Relaxed structures: I41/amd Sn(101) on P63/mmc Ti2AlN(0001)

3 cells of Sn(101) on 8 of Ti2AlN(0001), with [010] along [11-20]; the film is strained by +3.3% and +1.9% in the plane and −2.2% along its normal. The learned potential PET-MAD placed the film on the substrate, for up to three pairs of terminations. DFT then relaxed up to 6 Å on each side of the interface, with the rest of the substrate held and the rest of the film rigid, and the same atoms of each slab alone.

The interface (Al16N16Sn30Ti32), relaxed in r2SCAN+rVV10:
94
Lattice="-5.9503 0 0 2.9751 -10.3062 0 0 0 38.4" pbc="T T F"
Al -2.974 -8.591 6.952
Al 0.001 -8.591 6.952
Al -1.486 -6.015 6.952
Al 1.489 -6.015 6.952
Al -2.974 -3.438 6.952
Al 0.001 -3.438 6.952
Al -4.462 -0.862 6.952
Al -1.486 -0.862 6.952
Ti -1.488 -9.448 9.18
Ti 1.487 -9.448 9.18
Ti -2.975 -6.872 9.18
Ti 0 -6.872 9.18
Ti -4.463 -4.295 9.18
Ti -1.488 -4.295 9.18
Ti -2.975 -1.719 9.18
Ti 0 -1.719 9.18
N -1.489 -7.729 10.351
N 1.486 -7.729 10.351
N -2.976 -5.152 10.351
N -0.001 -5.152 10.351
N -4.464 -2.576 10.351
N -1.489 -2.576 10.351
N -2.976 0.001 10.351
N -0.001 0.001 10.351
Ti -2.976 -8.588 11.513
Ti -0.001 -8.588 11.513
Ti -1.489 -6.012 11.513
Ti 1.487 -6.012 11.513
Ti -2.976 -3.435 11.513
Ti -0.001 -3.435 11.513
Ti -4.464 -0.859 11.513
Ti -1.489 -0.859 11.513
Al -1.488 -9.447 13.719
Al 1.488 -9.447 13.719
Al -2.975 -6.871 13.719
Al 0 -6.871 13.719
Al -4.463 -4.294 13.719
Al -1.488 -4.294 13.719
Al -2.975 -1.718 13.719
Al 0 -1.718 13.719
Ti -2.985 -8.579 15.95
Ti -2.982 -3.444 15.944
Ti -0.001 -3.439 15.945
Ti -0.005 -8.581 15.956
Ti -1.491 -6.018 15.963
Ti 1.483 -6.015 15.97
Ti -4.469 -0.87 15.953
Ti -1.498 -0.864 15.95
N -1.489 -7.728 17.124
N 1.484 -7.731 17.137
N -2.977 -5.159 17.143
N -0.001 -5.152 17.137
N -4.462 -2.57 17.1
N -1.489 -2.569 17.085
N -2.984 -0.004 17.115
N -0.009 -0.009 17.078
Ti -1.505 -9.451 18.227
Ti 1.485 -9.454 18.248
Ti -1.486 -4.263 18.243
Ti -2.967 -6.867 18.312
Ti 0.001 -6.866 18.32
Ti -4.464 -4.27 18.267
Ti -2.96 -1.73 18.294
Ti -0.006 -1.718 18.302
Sn -2.983 -9.948 20.593
Sn -0.079 -8.899 20.597
Sn -1.482 -5.874 20.584
Sn -4.419 -2.461 20.618
Sn 1.531 -6.079 20.67
Sn -1.477 -2.674 20.686
Sn -4.42 -4.263 23.041
Sn -1.387 -7.622 23.125
Sn -1.36 -0.663 23.118
Sn -1.435 -4.537 23.539
Sn 1.583 -7.964 23.563
Sn -4.356 -1.178 23.634
Sn -1.379 -9.252 25.721
Sn 1.596 -5.817 25.721
Sn -1.379 -2.381 25.721
Sn 1.596 -9.672 26.375
Sn -1.379 -6.236 26.375
Sn -4.354 -2.801 26.375
Sn 1.589 -7.496 28.588
Sn -1.386 -4.061 28.588
Sn -4.361 -0.625 28.588
Sn -1.385 -7.84 29.04
Sn -4.361 -4.405 29.04
Sn -1.385 -0.97 29.04
Sn 1.594 -9.108 31.222
Sn -1.381 -5.673 31.222
Sn -4.356 -2.237 31.222
Sn -1.383 -9.599 31.549
Sn 1.592 -6.163 31.549
Sn -1.383 -2.728 31.549

The strained slab of I41/amd Sn(101) alone (Sn30), relaxed in r2SCAN+rVV10:
30
Lattice="-5.9503 0 0 2.9751 -10.3062 0 0 0 25.6" pbc="T T F"
Sn 1.568 -9.298 7.343
Sn -1.406 -5.863 7.344
Sn -4.381 -2.427 7.343
Sn -1.411 -9.764 7.551
Sn 1.565 -6.33 7.553
Sn -1.41 -2.894 7.551
Sn -1.401 -7.739 9.793
Sn -4.376 -4.303 9.793
Sn -1.401 -0.869 9.792
Sn 1.566 -8.005 10.259
Sn -1.41 -4.569 10.258
Sn -4.385 -1.134 10.258
Sn -1.434 -9.251 12.472
Sn 1.541 -5.816 12.472
Sn -1.434 -2.381 12.472
Sn 1.542 -9.671 13.127
Sn -1.434 -6.236 13.127
Sn -4.409 -2.8 13.127
Sn 1.534 -7.495 15.34
Sn -1.441 -4.06 15.34
Sn -4.416 -0.625 15.34
Sn -1.44 -7.839 15.791
Sn -4.415 -4.404 15.791
Sn -1.44 -0.969 15.791
Sn 1.539 -9.107 17.974
Sn -1.436 -5.672 17.974
Sn -4.411 -2.236 17.974
Sn -1.438 -9.598 18.3
Sn 1.537 -6.163 18.3
Sn -1.438 -2.727 18.3
